Relaxed structures from a DFT study of an adlayer of PF3 on Si-terminated Mo3Si(110)

They can include metastable forms and reference structures, such as a clean host or a free molecule. Learned potentials proposed many of the starting structures, and made any amorphous part.

A slab (F12Mo48P4Si24), relaxed in rev-vdW-DF2 with the first 32 atoms held:
88
Lattice="11.9807 0 0 -3.9936 11.2955 0 0 0 22.5" pbc="T T F"
Si 5.99 0 6
Si 9.984 1.412 6
Si 1.997 2.824 6
Si 5.99 4.236 6
Si -1.997 5.648 6
Si 1.997 7.06 6
Si 5.99 8.472 6
Si -1.997 9.884 6
Mo 0.499 0.706 6.865
Mo 3.494 0.706 6.865
Mo -0.499 3.53 6.865
Mo 8.486 3.53 6.865
Mo 4.493 6.354 6.865
Mo 7.488 6.354 6.865
Mo 0.499 9.178 6.865
Mo 3.494 9.178 6.865
Mo 7.987 0.706 7.729
Mo 5.99 2.118 7.729
Mo 3.994 3.53 7.729
Mo 1.997 4.942 7.729
Mo 0 6.354 7.729
Mo -1.997 7.766 7.729
Mo 7.987 9.178 7.729
Mo 5.99 10.589 7.729
Mo 1.498 2.118 8.594
Mo 10.483 2.118 8.594
Mo 6.489 4.942 8.594
Mo 9.485 4.942 8.594
Mo 2.496 7.766 8.594
Mo 5.491 7.766 8.594
Mo -1.498 10.589 8.594
Mo 1.498 10.589 8.594
Si 0.007 0.01 9.424
Si 3.996 1.415 9.446
Si 7.994 2.833 9.424
Si 0.002 4.239 9.446
Si 4 5.657 9.424
Si 7.99 7.063 9.446
Si 0.007 8.481 9.424
Si 3.996 9.887 9.446
Mo 9.426 0.624 10.311
Mo 6.542 0.779 10.321
Mo 5.432 3.447 10.311
Mo 2.548 3.603 10.321
Mo 1.439 6.271 10.311
Mo -1.445 6.426 10.32
Mo -2.555 9.095 10.311
Mo 6.542 9.251 10.32
Mo 2.003 0.707 11.15
Mo 9.99 3.531 11.15
Mo 7.984 4.949 11.15
Mo 5.996 6.355 11.149
Mo 3.991 7.772 11.149
Mo 2.002 9.179 11.149
Mo -0.003 10.597 11.15
Mo -0.003 2.125 11.15
Mo 7.566 2.23 12.033
Mo 3.573 5.054 12.033
Mo -0.421 7.878 12.033
Mo 7.566 10.701 12.033
Mo 4.42 2.02 12.288
Mo 0.426 4.844 12.289
Mo 8.413 7.668 12.288
Mo 4.419 10.49 12.288
Si 6.027 0.059 12.673
Si 9.935 1.34 12.669
Si 2.033 2.883 12.674
Si 5.942 4.165 12.668
Si -1.961 5.707 12.673
Si 1.948 6.989 12.668
Si 6.027 8.53 12.672
Si -2.045 9.813 12.668
P 4.418 2.089 14.664
P 0.417 4.913 14.664
P 8.402 7.736 14.664
P 4.405 10.544 14.664
F 3.405 1.127 15.406
F 4.085 3.415 15.449
F -0.609 3.961 15.403
F 0.095 6.243 15.448
F 7.37 6.789 15.402
F 8.088 9.067 15.448
F 3.374 9.589 15.392
F 8.08 0.573 15.457
F 5.701 1.717 15.505
F 1.692 4.527 15.51
F -2.306 7.341 15.511
F 5.677 10.145 15.511

A slab (F12Mo48P4Si24), relaxed in rev-vdW-DF2 with the first 32 atoms held:
88
Lattice="11.9807 0 0 -3.9936 11.2955 0 0 0 22.5" pbc="T T F"
Si 5.99 0 6
Si 9.984 1.412 6
Si 1.997 2.824 6
Si 5.99 4.236 6
Si -1.997 5.648 6
Si 1.997 7.06 6
Si 5.99 8.472 6
Si -1.997 9.884 6
Mo 0.499 0.706 6.865
Mo 3.494 0.706 6.865
Mo -0.499 3.53 6.865
Mo 8.486 3.53 6.865
Mo 4.493 6.354 6.865
Mo 7.488 6.354 6.865
Mo 0.499 9.178 6.865
Mo 3.494 9.178 6.865
Mo 7.987 0.706 7.729
Mo 5.99 2.118 7.729
Mo 3.994 3.53 7.729
Mo 1.997 4.942 7.729
Mo 0 6.354 7.729
Mo -1.997 7.766 7.729
Mo 7.987 9.178 7.729
Mo 5.99 10.589 7.729
Mo 1.498 2.118 8.594
Mo 10.483 2.118 8.594
Mo 6.489 4.942 8.594
Mo 9.485 4.942 8.594
Mo 2.496 7.766 8.594
Mo 5.491 7.766 8.594
Mo -1.498 10.589 8.594
Mo 1.498 10.589 8.594
Si 0.007 0.009 9.424
Si 3.996 1.415 9.446
Si 7.994 2.833 9.424
Si 0.002 4.239 9.446
Si 4 5.657 9.424
Si 7.99 7.063 9.446
Si 0.007 8.481 9.424
Si 3.996 9.887 9.446
Mo 9.427 0.623 10.311
Mo 6.541 0.78 10.32
Mo 5.433 3.447 10.311
Mo 2.547 3.603 10.32
Mo 1.439 6.271 10.311
Mo -1.446 6.427 10.321
Mo -2.554 9.095 10.311
Mo 6.541 9.251 10.321
Mo 2.004 0.705 11.15
Mo -0.001 2.124 11.149
Mo 7.986 4.948 11.149
Mo 5.998 6.353 11.15
Mo 3.993 7.772 11.149
Mo 2.004 9.177 11.149
Mo -0.001 10.595 11.149
Mo 9.991 3.53 11.15
Mo 7.567 2.229 12.033
Mo 3.574 5.053 12.033
Mo -0.42 7.877 12.033
Mo 7.567 10.701 12.033
Mo 4.424 2.015 12.288
Mo 0.432 4.84 12.289
Mo 8.418 7.663 12.288
Mo 4.425 10.488 12.288
Si 6.034 0.054 12.673
Si 9.933 1.343 12.668
Si 2.04 2.878 12.673
Si 5.939 4.166 12.668
Si -1.953 5.702 12.674
Si 1.947 6.991 12.667
Si 6.033 8.525 12.673
Si -2.048 9.813 12.668
P 4.485 2.022 14.664
P 0.504 4.862 14.664
P 8.478 7.675 14.664
P 4.488 10.504 14.664
F 3.936 0.73 15.395
F -0.056 3.583 15.408
F 1.867 4.999 15.445
F 7.914 6.391 15.398
F 3.927 9.222 15.402
F 7.693 0.285 15.507
F 5.843 2.168 15.453
F 3.685 3.085 15.512
F -0.279 5.943 15.507
F -2.145 7.809 15.454
F 7.689 8.75 15.508
F 5.848 10.641 15.451

A slab (F15Mo48P5Si24), relaxed in rev-vdW-DF2 with the first 32 atoms held:
92
Lattice="11.9807 0 0 -3.9936 11.2955 0 0 0 22.5" pbc="T T F"
Si 5.99 0 6
Si 9.984 1.412 6
Si 1.997 2.824 6
Si 5.99 4.236 6
Si -1.997 5.648 6
Si 1.997 7.06 6
Si 5.99 8.472 6
Si -1.997 9.884 6
Mo 0.499 0.706 6.865
Mo 3.494 0.706 6.865
Mo -0.499 3.53 6.865
Mo 8.486 3.53 6.865
Mo 4.493 6.354 6.865
Mo 7.488 6.354 6.865
Mo 0.499 9.178 6.865
Mo 3.494 9.178 6.865
Mo 7.987 0.706 7.729
Mo 5.99 2.118 7.729
Mo 3.994 3.53 7.729
Mo 1.997 4.942 7.729
Mo 0 6.354 7.729
Mo -1.997 7.766 7.729
Mo 7.987 9.178 7.729
Mo 5.99 10.589 7.729
Mo 1.498 2.118 8.594
Mo 10.483 2.118 8.594
Mo 6.489 4.942 8.594
Mo 9.485 4.942 8.594
Mo 2.496 7.766 8.594
Mo 5.491 7.766 8.594
Mo -1.498 10.589 8.594
Mo 1.498 10.589 8.594
Si 3.997 1.417 9.432
Si 7.997 2.828 9.428
Si 0.001 4.229 9.445
Si 3.994 5.659 9.427
Si 7.984 7.056 9.43
Si -0.004 8.476 9.437
Si 3.987 9.883 9.445
Si -3.988 11.294 9.437
Mo 9.46 0.605 10.309
Mo 6.551 0.781 10.321
Mo 5.431 3.445 10.31
Mo 2.546 3.613 10.321
Mo 1.41 6.297 10.31
Mo -1.412 6.408 10.31
Mo -2.553 9.097 10.315
Mo 6.512 9.277 10.31
Mo 2.009 0.719 11.143
Mo 7.995 4.943 11.14
Mo 5.989 6.362 11.14
Mo 0.007 10.606 11.142
Mo 0 2.105 11.151
Mo 9.992 3.517 11.159
Mo 3.978 7.769 11.159
Mo 1.984 9.173 11.151
Mo 7.576 2.235 12.029
Mo 3.575 5.064 12.029
Mo 8.4 7.644 12.026
Mo 4.437 2.04 12.308
Mo 0.414 4.79 12.254
Mo -0.422 7.901 12.261
Mo 4.377 10.459 12.254
Mo 7.588 10.707 12.262
Si -2.032 9.836 12.638
Si 6.009 0.074 12.67
Si 9.904 1.317 12.67
Si 2.059 2.867 12.67
Si 5.951 4.181 12.652
Si -1.948 5.749 12.658
Si 1.933 6.953 12.67
Si 6.068 8.552 12.657
P 0.242 4.416 14.614
P -0.372 8.227 14.631
P 4.079 10.173 14.613
P 7.87 10.855 14.632
P 4.574 2.243 14.67
F -0.179 2.961 15.071
F 2.845 9.293 15.07
F -0.017 9.679 15.148
F 1.137 0.365 15.16
F 5.967 2.161 15.411
F 4.051 3.542 15.403
F -0.834 5.171 15.503
F -1.646 7.981 15.524
F 5.146 9.408 15.504
F 8.046 9.566 15.521
F 7.849 0.096 15.585
F 10.796 0.285 15.551
F 3.808 1.185 15.554
F 1.465 4.611 15.585
F 0.663 7.46 15.553

A slab (F15Mo48P5Si24), relaxed in rev-vdW-DF2 with the first 32 atoms held:
92
Lattice="11.9807 0 0 -3.9936 11.2955 0 0 0 22.5" pbc="T T F"
Si 5.99 0 6
Si 9.984 1.412 6
Si 1.997 2.824 6
Si 5.99 4.236 6
Si -1.997 5.648 6
Si 1.997 7.06 6
Si 5.99 8.472 6
Si -1.997 9.884 6
Mo 0.499 0.706 6.865
Mo 3.494 0.706 6.865
Mo -0.499 3.53 6.865
Mo 8.486 3.53 6.865
Mo 4.493 6.354 6.865
Mo 7.488 6.354 6.865
Mo 0.499 9.178 6.865
Mo 3.494 9.178 6.865
Mo 7.987 0.706 7.729
Mo 5.99 2.118 7.729
Mo 3.994 3.53 7.729
Mo 1.997 4.942 7.729
Mo 0 6.354 7.729
Mo -1.997 7.766 7.729
Mo 7.987 9.178 7.729
Mo 5.99 10.589 7.729
Mo 1.498 2.118 8.594
Mo 10.483 2.118 8.594
Mo 6.489 4.942 8.594
Mo 9.485 4.942 8.594
Mo 2.496 7.766 8.594
Mo 5.491 7.766 8.594
Mo -1.498 10.589 8.594
Mo 1.498 10.589 8.594
Si 0.007 0.008 9.443
Si 3.997 1.413 9.441
Si 7.997 2.826 9.425
Si 0.001 4.239 9.44
Si 4.002 5.659 9.419
Si 7.988 7.067 9.449
Si -0.001 8.485 9.426
Si 3.997 9.885 9.449
Mo 9.47 0.604 10.311
Mo 6.551 0.778 10.316
Mo 5.431 3.446 10.308
Mo 2.55 3.608 10.316
Mo 1.438 6.27 10.307
Mo -1.449 6.44 10.311
Mo -2.587 9.132 10.322
Mo 6.541 9.252 10.316
Mo 9.995 3.525 11.147
Mo 7.983 4.938 11.135
Mo 1.993 9.171 11.136
Mo 2.011 0.722 11.151
Mo 0.014 2.133 11.153
Mo 5.994 6.353 11.156
Mo 3.99 7.768 11.153
Mo -0.007 10.598 11.153
Mo 7.57 2.237 12.029
Mo 3.575 5.058 12.024
Mo -0.419 7.882 12.034
Mo 7.601 10.751 12.245
Mo 4.423 2.023 12.29
Mo 0.439 4.842 12.287
Mo 8.396 7.607 12.263
Mo 4.389 10.469 12.264
Si -1.932 5.689 12.641
Si 6.017 0.065 12.654
Si 9.897 1.345 12.656
Si 2.049 2.892 12.677
Si 5.939 4.164 12.664
Si 1.943 6.991 12.666
Si 6.056 8.57 12.65
Si -2.039 9.778 12.675
P 8.312 7.173 14.63
P 4.105 10.281 14.631
P 7.928 11.257 14.57
P 4.543 2.042 14.664
P 0.443 4.939 14.659
F 1.051 1.041 14.907
F 8.184 5.66 15.092
F 2.922 9.352 15.124
F 3.998 0.766 15.422
F 5.928 2.164 15.41
F -0.337 3.792 15.418
F -0.185 6.168 15.428
F 7.801 0.235 15.542
F 10.788 0.608 15.473
F 3.789 3.131 15.521
F 1.781 4.882 15.491
F 7.114 7.699 15.517
F -2.496 7.597 15.586
F 5.219 9.642 15.555
F -3.587 10.175 15.623

A slab (F15Mo48P5Si24), relaxed in rev-vdW-DF2 with the first 32 atoms held:
92
Lattice="11.9807 0 0 -3.9936 11.2955 0 0 0 22.5" pbc="T T F"
Si 5.99 0 6
Si 9.984 1.412 6
Si 1.997 2.824 6
Si 5.99 4.236 6
Si -1.997 5.648 6
Si 1.997 7.06 6
Si 5.99 8.472 6
Si -1.997 9.884 6
Mo 0.499 0.706 6.865
Mo 3.494 0.706 6.865
Mo -0.499 3.53 6.865
Mo 8.486 3.53 6.865
Mo 4.493 6.354 6.865
Mo 7.488 6.354 6.865
Mo 0.499 9.178 6.865
Mo 3.494 9.178 6.865
Mo 7.987 0.706 7.729
Mo 5.99 2.118 7.729
Mo 3.994 3.53 7.729
Mo 1.997 4.942 7.729
Mo 0 6.354 7.729
Mo -1.997 7.766 7.729
Mo 7.987 9.178 7.729
Mo 5.99 10.589 7.729
Mo 1.498 2.118 8.594
Mo 10.483 2.118 8.594
Mo 6.489 4.942 8.594
Mo 9.485 4.942 8.594
Mo 2.496 7.766 8.594
Mo 5.491 7.766 8.594
Mo -1.498 10.589 8.594
Mo 1.498 10.589 8.594
Si 0.01 0.003 9.425
Si 3.995 1.415 9.44
Si 7.995 2.835 9.419
Si 0.001 4.243 9.449
Si 3.992 5.661 9.426
Si 7.991 7.061 9.449
Si 0.007 8.479 9.443
Si 3.997 9.885 9.441
Mo 9.425 0.623 10.308
Mo 6.544 0.784 10.316
Mo 5.432 3.446 10.307
Mo 2.545 3.616 10.311
Mo 1.406 6.308 10.322
Mo -1.446 6.428 10.316
Mo -2.51 9.076 10.311
Mo 6.551 9.25 10.316
Mo 2.008 0.702 11.147
Mo -0.004 2.114 11.135
Mo 5.987 6.348 11.136
Mo 9.987 3.529 11.156
Mo 7.983 4.944 11.153
Mo 3.986 7.774 11.152
Mo 2.011 9.194 11.151
Mo 0.014 10.605 11.153
Mo 7.569 2.234 12.024
Mo 3.575 5.058 12.034
Mo 7.57 10.709 12.029
Mo -0.386 7.927 12.245
Mo 4.433 2.019 12.287
Mo 0.409 4.784 12.264
Mo 8.383 7.645 12.264
Mo 4.423 10.494 12.289
Si 2.061 2.866 12.641
Si -1.931 5.746 12.65
Si 6.042 0.069 12.676
Si 9.932 1.339 12.664
Si 5.937 4.167 12.666
Si 1.955 6.955 12.675
Si 6.017 8.537 12.653
Si -2.083 9.817 12.656
P 0.328 4.355 14.631
P 8.098 7.458 14.631
P -0.057 8.434 14.569
P 4.439 2.12 14.659
P 4.539 10.508 14.664
F 1.044 9.525 14.903
F 0.19 2.843 15.095
F 6.909 6.537 15.125
F 3.65 0.98 15.421
F 3.822 3.354 15.427
F 3.989 9.23 15.417
F 5.923 10.624 15.413
F 7.779 0.299 15.522
F 5.777 2.053 15.49
F -0.862 4.891 15.521
F 7.81 8.71 15.542
F -1.193 9.068 15.479
F 1.508 4.771 15.583
F 9.208 6.811 15.554
F 0.425 7.357 15.62

A slab (F15Mo48P5Si24), relaxed in rev-vdW-DF2 with the first 32 atoms held:
92
Lattice="11.9807 0 0 -3.9936 11.2955 0 0 0 22.5" pbc="T T F"
Si 5.99 0 6
Si 9.984 1.412 6
Si 1.997 2.824 6
Si 5.99 4.236 6
Si -1.997 5.648 6
Si 1.997 7.06 6
Si 5.99 8.472 6
Si -1.997 9.884 6
Mo 0.499 0.706 6.865
Mo 3.494 0.706 6.865
Mo -0.499 3.53 6.865
Mo 8.486 3.53 6.865
Mo 4.493 6.354 6.865
Mo 7.488 6.354 6.865
Mo 0.499 9.178 6.865
Mo 3.494 9.178 6.865
Mo 7.987 0.706 7.729
Mo 5.99 2.118 7.729
Mo 3.994 3.53 7.729
Mo 1.997 4.942 7.729
Mo 0 6.354 7.729
Mo -1.997 7.766 7.729
Mo 7.987 9.178 7.729
Mo 5.99 10.589 7.729
Mo 1.498 2.118 8.594
Mo 10.483 2.118 8.594
Mo 6.489 4.942 8.594
Mo 9.485 4.942 8.594
Mo 2.496 7.766 8.594
Mo 5.491 7.766 8.594
Mo -1.498 10.589 8.594
Mo 1.498 10.589 8.594
Si 0.013 0.003 9.426
Si 3.993 1.415 9.44
Si 7.995 2.836 9.42
Si 0 4.24 9.449
Si 3.993 5.657 9.424
Si 7.994 7.063 9.449
Si 0.005 8.48 9.442
Si 3.996 9.886 9.44
Mo 9.426 0.622 10.307
Mo 6.545 0.783 10.316
Mo 5.432 3.445 10.308
Mo 2.543 3.612 10.316
Mo 1.407 6.306 10.311
Mo -1.444 6.428 10.316
Mo -2.509 9.076 10.321
Mo 6.554 9.252 10.311
Mo -0.005 2.112 11.136
Mo 5.988 6.348 11.135
Mo 3.985 7.774 11.146
Mo 2.007 0.702 11.153
Mo 9.987 3.526 11.153
Mo 7.985 4.944 11.156
Mo 2.006 9.196 11.153
Mo 0.011 10.608 11.151
Mo 7.57 2.233 12.025
Mo 3.579 5.058 12.029
Mo 7.571 10.704 12.033
Mo -0.385 7.925 12.245
Mo 4.426 2.02 12.292
Mo 0.419 4.803 12.264
Mo 8.367 7.628 12.263
Mo 4.419 10.498 12.286
Si -1.927 5.743 12.65
Si 6.008 8.545 12.64
Si 6.038 0.072 12.677
Si 9.937 1.338 12.666
Si 2.05 2.87 12.654
Si 5.939 4.163 12.664
Si 1.962 6.955 12.657
Si -2.081 9.809 12.674
P 0.333 4.464 14.63
P 7.989 7.411 14.631
P -0.018 8.402 14.57
P 4.409 2.14 14.666
P 4.513 10.529 14.658
F 0.658 9.796 14.903
F -0.137 3.033 15.117
F 6.611 6.777 15.096
F 3.401 1.188 15.426
F 4.045 3.481 15.414
F 3.713 9.393 15.415
F 5.884 10.371 15.425
F 7.984 0.463 15.495
F 5.692 1.807 15.521
F 1.605 4.61 15.545
F 8.893 6.469 15.522
F 0.946 7.533 15.484
F -0.653 5.289 15.552
F -1.196 8.512 15.617
F 7.988 8.662 15.582

A slab (F18Mo48P6Si24), relaxed in rev-vdW-DF2 with the first 32 atoms held:
96
Lattice="11.9807 0 0 -3.9936 11.2955 0 0 0 22.5" pbc="T T F"
Si 5.99 0 6
Si 9.984 1.412 6
Si 1.997 2.824 6
Si 5.99 4.236 6
Si -1.997 5.648 6
Si 1.997 7.06 6
Si 5.99 8.472 6
Si -1.997 9.884 6
Mo 0.499 0.706 6.865
Mo 3.494 0.706 6.865
Mo -0.499 3.53 6.865
Mo 8.486 3.53 6.865
Mo 4.493 6.354 6.865
Mo 7.488 6.354 6.865
Mo 0.499 9.178 6.865
Mo 3.494 9.178 6.865
Mo 7.987 0.706 7.729
Mo 5.99 2.118 7.729
Mo 3.994 3.53 7.729
Mo 1.997 4.942 7.729
Mo 0 6.354 7.729
Mo -1.997 7.766 7.729
Mo 7.987 9.178 7.729
Mo 5.99 10.589 7.729
Mo 1.498 2.118 8.594
Mo 10.483 2.118 8.594
Mo 6.489 4.942 8.594
Mo 9.485 4.942 8.594
Mo 2.496 7.766 8.594
Mo 5.491 7.766 8.594
Mo -1.498 10.589 8.594
Mo 1.498 10.589 8.594
Si 0.008 0.011 9.438
Si 3.995 1.415 9.444
Si 7.99 2.828 9.427
Si 0.004 4.239 9.444
Si 4.001 5.659 9.438
Si 7.989 7.064 9.444
Si 0.004 8.477 9.429
Si 3.996 9.886 9.444
Mo 9.472 0.603 10.311
Mo 6.547 0.788 10.309
Mo 5.399 3.484 10.311
Mo 2.551 3.608 10.309
Mo 1.486 6.251 10.315
Mo -1.439 6.437 10.307
Mo -2.589 9.133 10.315
Mo 6.545 9.256 10.309
Mo 9.986 3.521 11.136
Mo 7.978 4.941 11.136
Mo 1.999 9.169 11.139
Mo -0.009 10.588 11.139
Mo 2.007 0.719 11.153
Mo 0.011 2.13 11.156
Mo 5.998 6.368 11.157
Mo 4.003 7.779 11.153
Mo 7.574 2.24 12.028
Mo -0.414 7.887 12.032
Mo 3.611 5.109 12.236
Mo 7.606 10.755 12.236
Mo 4.411 1.986 12.266
Mo 0.398 4.812 12.264
Mo 8.398 7.627 12.264
Mo 4.396 10.469 12.267
Si 6.03 0.056 12.631
Si 2.076 2.931 12.648
Si -1.956 5.705 12.623
Si 6.065 8.583 12.648
Si 9.895 1.343 12.661
Si 5.955 4.129 12.661
Si 1.907 6.99 12.668
Si -2.033 9.775 12.668
P 4.38 1.666 14.639
P 0.059 4.644 14.634
P 3.973 5.628 14.553
P 8.35 7.252 14.633
P 4.103 10.335 14.639
P 7.976 11.269 14.553
F 0.973 1.184 14.829
F 4.784 6.96 14.829
F 3.984 0.219 15.148
F -1.219 3.831 15.105
F 8.006 5.777 15.104
F 2.869 9.483 15.149
F 7.868 0.327 15.515
F 10.823 0.475 15.525
F 5.67 1.876 15.516
F 4.83 4.715 15.524
F -0.137 5.924 15.528
F -2.359 7.491 15.528
F 3.383 2.453 15.576
F 1.078 3.897 15.577
F 2.802 5.93 15.574
F 7.307 7.966 15.576
F 5.176 9.655 15.576
F -3.327 10.267 15.573

A slab (F18Mo48P6Si24), relaxed in rev-vdW-DF2 with the first 32 atoms held:
96
Lattice="11.9807 0 0 -3.9936 11.2955 0 0 0 22.5" pbc="T T F"
Si 5.99 0 6
Si 9.984 1.412 6
Si 1.997 2.824 6
Si 5.99 4.236 6
Si -1.997 5.648 6
Si 1.997 7.06 6
Si 5.99 8.472 6
Si -1.997 9.884 6
Mo 0.499 0.706 6.865
Mo 3.494 0.706 6.865
Mo -0.499 3.53 6.865
Mo 8.486 3.53 6.865
Mo 4.493 6.354 6.865
Mo 7.488 6.354 6.865
Mo 0.499 9.178 6.865
Mo 3.494 9.178 6.865
Mo 7.987 0.706 7.729
Mo 5.99 2.118 7.729
Mo 3.994 3.53 7.729
Mo 1.997 4.942 7.729
Mo 0 6.354 7.729
Mo -1.997 7.766 7.729
Mo 7.987 9.178 7.729
Mo 5.99 10.589 7.729
Mo 1.498 2.118 8.594
Mo 10.483 2.118 8.594
Mo 6.489 4.942 8.594
Mo 9.485 4.942 8.594
Mo 2.496 7.766 8.594
Mo 5.491 7.766 8.594
Mo -1.498 10.589 8.594
Mo 1.498 10.589 8.594
Si 0.007 0.011 9.438
Si 3.995 1.416 9.443
Si 7.991 2.828 9.428
Si 0.003 4.239 9.444
Si 4.001 5.659 9.438
Si 7.989 7.064 9.444
Si 0.004 8.476 9.428
Si 3.996 9.887 9.443
Mo 9.473 0.603 10.313
Mo 6.548 0.788 10.308
Mo 5.398 3.484 10.313
Mo 2.552 3.608 10.309
Mo 1.486 6.251 10.314
Mo -1.439 6.436 10.308
Mo -2.589 9.132 10.314
Mo 6.545 9.256 10.309
Mo 9.986 3.521 11.137
Mo 7.978 4.94 11.137
Mo 1.999 9.169 11.138
Mo -0.009 10.588 11.138
Mo 2.006 0.719 11.154
Mo 0.01 2.13 11.154
Mo 5.999 6.367 11.155
Mo 4.003 7.779 11.154
Mo 7.574 2.24 12.03
Mo -0.414 7.887 12.031
Mo 3.612 5.109 12.238
Mo 7.606 10.756 12.238
Mo 4.408 1.983 12.266
Mo 0.399 4.815 12.266
Mo 8.4 7.63 12.266
Mo 4.393 10.465 12.266
Si 6.03 0.057 12.629
Si 2.075 2.933 12.648
Si -1.956 5.705 12.628
Si 6.067 8.582 12.649
Si 9.895 1.343 12.664
Si 5.955 4.128 12.664
Si 1.907 6.99 12.666
Si -2.032 9.775 12.665
P 4.364 1.641 14.637
P 0.078 4.654 14.637
P 3.978 5.626 14.555
P 8.351 7.275 14.636
P 4.081 10.318 14.638
P 7.976 11.27 14.555
F 0.901 1.24 14.831
F 4.855 6.916 14.831
F 3.975 0.186 15.129
F -1.18 3.821 15.121
F 7.973 5.815 15.12
F 2.827 9.486 15.134
F 7.863 0.309 15.52
F 5.648 1.85 15.524
F 4.772 4.678 15.544
F -0.136 5.935 15.526
F -2.351 7.491 15.527
F 10.811 0.391 15.551
F 3.356 2.409 15.576
F 1.121 3.937 15.578
F 2.815 6 15.56
F 7.332 8.028 15.576
F 5.131 9.61 15.579
F -3.248 10.303 15.554

A slab (F18Mo48P6Si24), relaxed in rev-vdW-DF2 with the first 32 atoms held:
96
Lattice="11.9807 0 0 -3.9936 11.2955 0 0 0 22.5" pbc="T T F"
Si 5.99 0 6
Si 9.984 1.412 6
Si 1.997 2.824 6
Si 5.99 4.236 6
Si -1.997 5.648 6
Si 1.997 7.06 6
Si 5.99 8.472 6
Si -1.997 9.884 6
Mo 0.499 0.706 6.865
Mo 3.494 0.706 6.865
Mo -0.499 3.53 6.865
Mo 8.486 3.53 6.865
Mo 4.493 6.354 6.865
Mo 7.488 6.354 6.865
Mo 0.499 9.178 6.865
Mo 3.494 9.178 6.865
Mo 7.987 0.706 7.729
Mo 5.99 2.118 7.729
Mo 3.994 3.53 7.729
Mo 1.997 4.942 7.729
Mo 0 6.354 7.729
Mo -1.997 7.766 7.729
Mo 7.987 9.178 7.729
Mo 5.99 10.589 7.729
Mo 1.498 2.118 8.594
Mo 10.483 2.118 8.594
Mo 6.489 4.942 8.594
Mo 9.485 4.942 8.594
Mo 2.496 7.766 8.594
Mo 5.491 7.766 8.594
Mo -1.498 10.589 8.594
Mo 1.498 10.589 8.594
Si 0.012 0.003 9.418
Si 3.991 1.414 9.447
Si 7.985 2.833 9.42
Si 0.001 4.239 9.449
Si 3.989 5.658 9.444
Si 7.991 7.06 9.445
Si 0.013 8.473 9.443
Si 3.993 9.885 9.428
Mo 9.418 0.614 10.294
Mo 6.535 0.792 10.316
Mo 5.392 3.483 10.31
Mo 2.536 3.613 10.319
Mo 1.448 6.282 10.325
Mo -1.435 6.423 10.311
Mo -2.508 9.073 10.308
Mo 6.558 9.253 10.307
Mo -0.002 2.103 11.131
Mo 9.98 3.522 11.143
Mo 7.976 4.941 11.144
Mo 5.99 6.362 11.141
Mo 4.007 7.797 11.144
Mo 2.019 9.199 11.148
Mo 2.004 0.693 11.153
Mo 0.008 10.589 11.155
Mo 7.569 2.242 12.02
Mo 7.576 10.705 12.019
Mo 4.42 1.989 12.272
Mo 0.366 4.738 12.251
Mo 3.606 5.117 12.254
Mo 8.384 7.644 12.267
Mo -0.382 7.912 12.25
Mo 4.435 10.505 12.305
Si 9.929 1.337 12.629
Si 2.083 2.902 12.641
Si -1.946 5.749 12.629
Si 1.939 6.981 12.64
Si 6.053 0.057 12.674
Si 5.946 4.135 12.659
Si 6.029 8.555 12.655
Si -2.08 9.8 12.664
P 4.307 1.755 14.644
P -0.047 4.082 14.554
P 3.959 5.693 14.564
P 8.143 7.321 14.622
P -0.034 8.273 14.598
P 4.614 10.724 14.666
F -0.315 2.539 14.815
F 4.774 7.031 14.804
F 7.303 6.047 15.033
F 1.254 9.101 14.996
F 3.853 0.339 15.179
F -1.331 4.593 15.332
F 8.019 0.695 15.405
F 6.028 10.743 15.371
F 3.278 2.588 15.515
F -1.043 9.103 15.491
F 5.56 1.958 15.574
F 4.801 4.793 15.557
F 2.8 6.044 15.574
F 9.361 7.025 15.581
F 0.173 7.076 15.604
F 7.437 8.374 15.562
F 3.942 9.626 15.578
F 0.979 4.278 15.726
